Relaxed crystal structures

LaThTaO6 (Cc), relaxed in r2SCAN:
{"group": "Cc", "cell": {"a": 16.326, "b": 5.66, "c": 5.531, "beta": 94.47}, "sites": [["Ta", "4a", 0, 0.3171, 0.25], ["La", "4a", 0.1663, 0.7591, 0.23], ["Th", "4a", 0.832, 0.7572, 0.2701], ["O", "4a", 0.0675, 0.4363, -0.0069], ["O", "4a", 0.0778, 0.1017, 0.3681], ["O", "4a", 0.9261, 0.4315, 0.504], ["O", "4a", 0.9192, 0.1016, 0.122], ["O", "4a", 0.2562, 0.0018, 0.5049], ["O", "4a", 0.2533, 0.496, -0.0035]]}

LaThTaO6 (C2), relaxed in r2SCAN:
{"group": "C2", "cell": {"a": 16.251, "b": 5.663, "c": 5.55, "beta": 94.47}, "sites": [["Ta", "2a", 0, 0.316, 0], ["Ta", "2b", 0, 0.6811, 0.5], ["La", "4c", 0.1657, 0.755, 0.9798], ["Th", "4c", 0.1688, 0.2379, 0.4805], ["O", "4c", 0.072, 0.4269, 0.7422], ["O", "4c", 0.0698, 0.5594, 0.2471], ["O", "4c", 0.0797, 0.1033, 0.1277], ["O", "4c", 0.0795, 0.8991, 0.6165], ["O", "4c", 0.2514, -0.0049, 0.2634], ["O", "4c", 0.2519, -0.0026, 0.7432]]}

LaThTaO6 (Cmc21), relaxed in r2SCAN:
{"group": "Cmc2_1", "cell": {"a": 3.959, "b": 23.011, "c": 5.616}, "sites": [["La", "4a", 0, 0.8812, 0.668], ["Th", "4a", 0, 0.2904, 0.1734], ["Ta", "4a", 0, 0.4453, 0.2141], ["O", "4a", 0, 0.3731, 0.4292], ["O", "4a", 0, 0.3898, 0.9544], ["O", "4a", 0, 0.4833, 0.5429], ["O", "4a", 0, 0.9416, 0.2413], ["O", "4a", 0, 0.7905, 0.4163], ["O", "4a", 0, 0.7956, 0.9177]]}

AcThTaO6 (Cmc21), relaxed in r2SCAN:
{"group": "Cmc2_1", "cell": {"a": 3.999, "b": 22.941, "c": 5.707}, "sites": [["Ac", "4a", 0, 0.8861, 0.672], ["Th", "4a", 0, 0.2887, 0.1771], ["Ta", "4a", 0, 0.4456, 0.2112], ["O", "4a", 0, 0.3739, 0.4165], ["O", "4a", 0, 0.3907, 0.9564], ["O", "4a", 0, 0.4821, 0.5399], ["O", "4a", 0, 0.945, 0.2302], ["O", "4a", 0, 0.7905, 0.4184], ["O", "4a", 0, 0.7951, 0.9244]]}

AcHfTaO6 (P312), relaxed in r2SCAN:
{"group": "P312", "cell": {"a": 5.416, "c": 5.305}, "sites": [["Ac", "1a", 0, 0, 0], ["Hf", "1d", "1/3", "2/3", 0.5], ["Ta", "1f", "2/3", "1/3", 0.5], ["O", "6l", 0.3816, 0.0118, 0.29]]}
